Relaxed structures from a DFT study of the etch step CHF3(g) → CF2 (near the surface, with no covalent bond to it) + F (on 1 Hf) + H (on 1 O) (CHF3 breaking its C-F bond) on bare monoclinic HfO2(-111)

They can include metastable forms and reference structures, such as a clean host or a free molecule. Learned potentials proposed many of the starting structures, and made any amorphous part.

A slab (CF3HHf36O72), relaxed in r2SCAN+rVV10 with the first 36 atoms held:
113
Lattice="11.8704 0 0 -4.9449 11.0328 0 0 0 25" pbc="T T F"
O 7.925 3.174 6
O 2.319 6.852 6
O -3.286 10.529 6
O 10.59 0.415 6.448
O 4.985 4.093 6.448
O -0.62 7.771 6.448
O 4.385 0.5 6.553
O -1.22 4.177 6.553
O 5.045 7.855 6.553
O 8.164 0.628 6.949
Hf 9.442 2.306 6.904
O 2.559 4.306 6.949
Hf 3.837 5.984 6.904
O -3.046 7.983 6.949
Hf -1.768 9.662 6.904
O 1.771 1.988 7.136
O 8.036 5.665 7.136
O 2.431 9.343 7.136
Hf 3.791 2.556 7.16
Hf -1.815 6.234 7.16
Hf 4.451 9.911 7.16
Hf 6.25 0.095 7.445
Hf 0.579 0.316 7.425
Hf 0.645 3.773 7.445
Hf 6.844 3.994 7.425
Hf 6.91 7.45 7.445
Hf 1.239 7.671 7.425
O 5.826 2.099 7.943
O 0.221 5.776 7.943
O 6.486 9.454 7.943
O -0.571 2.208 8.154
O 5.695 5.886 8.154
O 0.089 9.564 8.154
O 8.513 3.061 8.492
O 2.908 6.738 8.492
O -2.697 10.416 8.492
O 3.737 2.89 9.13
O -1.867 6.577 9.131
O 4.396 10.251 9.13
O 6.638 0.182 9.497
O 1.032 3.858 9.495
O 7.297 7.537 9.499
O 0.226 0.263 9.734
O 6.491 3.939 9.734
O 0.886 7.619 9.733
Hf 5.488 2.021 10.033
Hf -0.121 5.702 10.032
Hf 6.144 9.381 10.041
O 4.214 0.43 10.198
O -1.394 4.11 10.183
O 4.875 7.784 10.198
Hf -0.29 2.241 10.268
Hf 5.981 5.917 10.273
Hf 0.376 9.596 10.274
Hf 8.539 3.541 10.499
Hf 2.934 7.217 10.499
Hf -2.671 10.885 10.499
O 9.645 1.673 10.583
O 4.037 5.347 10.569
O -1.563 9.026 10.579
Hf 8.377 0.075 10.748
Hf 2.77 3.761 10.735
Hf -2.84 7.435 10.746
O 1.762 1.835 11.041
O 8.03 5.518 11.041
O 2.422 9.194 11.045
O 7.222 1.918 11.282
O 1.614 5.595 11.277
O -3.983 9.274 11.281
O 4.517 2.885 11.644
O -1.092 6.557 11.648
O 5.16 10.233 11.642
O -0.247 2.761 12.268
O 5.998 6.376 12.281
O 0.405 10.083 12.281
O 8.828 3.574 12.618
O 3.22 7.24 12.614
O -2.384 10.93 12.626
O 8.037 0.005 12.846
O 2.43 3.68 12.824
O -3.182 7.363 12.836
Hf 1.425 1.782 13.294
Hf 7.61 2.011 13.332
Hf 7.674 5.467 13.35
Hf 2.004 5.68 13.329
Hf 2.071 9.136 13.347
Hf -3.606 9.367 13.347
O 0.196 0.134 13.535
Hf 4.465 3.223 13.615
O 6.485 3.793 13.643
Hf -1.141 6.904 13.616
O 0.879 7.466 13.625
Hf 5.113 10.573 13.633
O 5.695 1.477 13.841
O 6.346 8.821 13.775
Hf -1.189 3.476 13.859
O 0.1 5.148 13.862
Hf 5.074 7.152 13.864
Hf -0.523 10.825 13.871
O 9.473 1.623 14.227
O 3.865 5.273 14.225
O -1.715 8.946 14.206
O 3.26 1.686 14.324
O -2.334 5.359 14.323
O 3.921 9.019 14.325
O 0.327 2.562 14.767
O 6.596 6.292 14.773
O 0.991 9.954 14.774
H 0.283 0.997 16.027
F -3.875 10.146 15.992
F 5.835 10.538 16.029
C -4.816 11.027 16.44
F -4.809 10.974 17.758

A slab (CF3HHf36O72), relaxed in r2SCAN+rVV10 with the first 36 atoms held:
113
Lattice="11.8704 0 0 -4.9449 11.0328 0 0 0 25" pbc="T T F"
O 7.925 3.174 6
O 2.319 6.852 6
O -3.286 10.529 6
O 10.59 0.415 6.448
O 4.985 4.093 6.448
O -0.62 7.771 6.448
O 4.385 0.5 6.553
O -1.22 4.177 6.553
O 5.045 7.855 6.553
O 8.164 0.628 6.949
Hf 9.442 2.306 6.904
O 2.559 4.306 6.949
Hf 3.837 5.984 6.904
O -3.046 7.983 6.949
Hf -1.768 9.662 6.904
O 1.771 1.988 7.136
O 8.036 5.665 7.136
O 2.431 9.343 7.136
Hf 3.791 2.556 7.16
Hf -1.815 6.234 7.16
Hf 4.451 9.911 7.16
Hf 6.25 0.095 7.445
Hf 0.579 0.316 7.425
Hf 0.645 3.773 7.445
Hf 6.844 3.994 7.425
Hf 6.91 7.45 7.445
Hf 1.239 7.671 7.425
O 5.826 2.099 7.943
O 0.221 5.776 7.943
O 6.486 9.454 7.943
O -0.571 2.208 8.154
O 5.695 5.886 8.154
O 0.089 9.564 8.154
O 8.513 3.061 8.492
O 2.908 6.738 8.492
O -2.697 10.416 8.492
O 3.734 2.893 9.135
O -1.869 6.565 9.131
O 4.398 10.25 9.129
O 6.634 0.183 9.498
O 1.035 3.858 9.5
O 7.296 7.534 9.495
O 0.227 0.264 9.734
O 6.491 3.941 9.731
O 0.884 7.614 9.734
Hf 5.479 2.028 10.042
Hf -0.116 5.697 10.034
Hf 6.146 9.378 10.032
O 4.214 0.43 10.204
O -1.39 4.108 10.198
O 4.873 7.787 10.197
Hf -0.284 2.241 10.274
Hf 5.976 5.915 10.27
Hf 0.374 9.594 10.272
Hf 8.54 3.536 10.496
Hf 2.932 7.216 10.497
Hf -2.672 10.892 10.5
O 9.645 1.671 10.576
O 4.037 5.351 10.574
O -1.57 9.023 10.567
Hf 8.37 0.077 10.739
Hf -2.837 7.431 10.739
Hf 2.777 3.751 10.759
O 8.025 5.513 11.046
O 2.423 9.195 11.035
O 1.762 1.839 11.053
O 7.224 1.922 11.275
O 1.617 5.591 11.286
O -3.993 9.268 11.275
O -1.089 6.561 11.645
O 5.175 10.239 11.643
O 4.521 2.893 11.659
O -0.264 2.721 12.283
O 6.005 6.395 12.279
O 0.391 10.051 12.281
O 8.816 3.575 12.62
O 3.214 7.254 12.614
O -2.393 10.908 12.611
O 8.028 0.001 12.827
O -3.182 7.353 12.829
O 2.437 3.681 12.859
Hf 1.404 1.777 13.347
Hf 7.603 2.005 13.325
Hf 7.678 5.454 13.33
Hf 2.002 5.688 13.338
Hf 2.063 9.141 13.347
Hf -3.605 9.354 13.328
O 0.214 0.11 13.635
Hf -1.144 6.897 13.616
O 0.876 7.467 13.645
Hf 5.119 10.58 13.612
Hf 4.455 3.205 13.667
O 6.488 3.789 13.667
O 5.688 1.458 13.792
O 0.085 5.151 13.836
O 6.352 8.827 13.83
Hf -1.19 3.471 13.873
Hf 5.062 7.162 13.851
Hf -0.537 10.819 13.866
O 9.47 1.599 14.217
O 3.867 5.316 14.235
O -1.742 8.948 14.226
O 3.255 1.645 14.312
O -2.346 5.362 14.328
O 3.927 9.039 14.321
O 0.324 2.601 14.774
O 6.584 6.278 14.775
O 0.987 9.961 14.772
F 4.811 3.244 16.031
H 5.902 4.974 16.068
C 5.406 4.285 16.76
F 4.428 4.856 17.448
F 6.244 3.693 17.602

A slab (CF3HHf36O72), relaxed in r2SCAN+rVV10 with the first 36 atoms held:
113
Lattice="11.8704 0 0 -4.9449 11.0328 0 0 0 25" pbc="T T F"
O 7.925 3.174 6
O 2.319 6.852 6
O -3.286 10.529 6
O 10.59 0.415 6.448
O 4.985 4.093 6.448
O -0.62 7.771 6.448
O 4.385 0.5 6.553
O -1.22 4.177 6.553
O 5.045 7.855 6.553
O 8.164 0.628 6.949
Hf 9.442 2.306 6.904
O 2.559 4.306 6.949
Hf 3.837 5.984 6.904
O -3.046 7.983 6.949
Hf -1.768 9.662 6.904
O 1.771 1.988 7.136
O 8.036 5.665 7.136
O 2.431 9.343 7.136
Hf 3.791 2.556 7.16
Hf -1.815 6.234 7.16
Hf 4.451 9.911 7.16
Hf 6.25 0.095 7.445
Hf 0.579 0.316 7.425
Hf 0.645 3.773 7.445
Hf 6.844 3.994 7.425
Hf 6.91 7.45 7.445
Hf 1.239 7.671 7.425
O 5.826 2.099 7.943
O 0.221 5.776 7.943
O 6.486 9.454 7.943
O -0.571 2.208 8.154
O 5.695 5.886 8.154
O 0.089 9.564 8.154
O 8.513 3.061 8.492
O 2.908 6.738 8.492
O -2.697 10.416 8.492
O 3.737 2.896 9.13
O -1.867 6.569 9.131
O 4.397 10.253 9.13
O 6.636 0.18 9.498
O 1.032 3.861 9.497
O 7.298 7.537 9.496
O 0.225 0.263 9.732
O 6.49 3.94 9.734
O 0.887 7.617 9.733
Hf 5.486 2.026 10.039
Hf -0.118 5.699 10.032
Hf 6.144 9.379 10.031
O 4.216 0.428 10.201
O -1.392 4.108 10.197
O 4.872 7.787 10.185
Hf -0.285 2.241 10.273
Hf 5.978 5.918 10.274
Hf 0.375 9.592 10.27
Hf 8.537 3.534 10.502
Hf 2.935 7.219 10.5
Hf -2.672 10.894 10.495
O 9.647 1.669 10.579
O 4.04 5.351 10.586
O -1.569 9.024 10.57
Hf 8.369 0.08 10.745
Hf 2.77 3.754 10.745
Hf -2.838 7.433 10.739
O 1.763 1.838 11.041
O 8.028 5.514 11.042
O 2.424 9.196 11.046
O 7.226 1.918 11.278
O 1.617 5.598 11.282
O -3.992 9.272 11.277
O 4.501 2.877 11.642
O -1.084 6.566 11.646
O 5.172 10.235 11.645
O -0.248 2.732 12.277
O 6.014 6.434 12.273
O 0.395 10.047 12.281
O 8.833 3.567 12.626
O 3.216 7.258 12.623
O -2.389 10.92 12.609
O 8.025 0.009 12.838
O 2.433 3.682 12.841
O -3.174 7.359 12.829
Hf 1.412 1.785 13.345
Hf 7.614 2.012 13.344
Hf 7.676 5.463 13.332
Hf 2.007 5.69 13.331
Hf -3.605 9.358 13.327
Hf 2.069 9.147 13.359
O 6.466 3.802 13.53
O 0.221 0.115 13.621
Hf 4.461 3.226 13.624
Hf -1.14 6.899 13.615
Hf 5.127 10.584 13.613
O 0.881 7.477 13.665
O 5.682 1.467 13.784
O 0.093 5.157 13.832
Hf -0.549 10.825 13.84
Hf -1.181 3.473 13.866
Hf 5.079 7.154 13.869
O 6.361 8.832 13.857
O 9.515 1.588 14.191
O 3.868 5.29 14.223
O -1.739 8.963 14.225
O 3.266 1.663 14.328
O -2.336 5.363 14.322
O 3.926 9.046 14.332
O 0.337 2.604 14.772
O 6.588 6.259 14.767
O 0.985 10 14.786
F 7.36 2.349 15.891
F 5.306 3.087 16.114
H 5.818 1.133 16.312
C 6.175 2.136 16.54
F 6.39 2.335 17.825
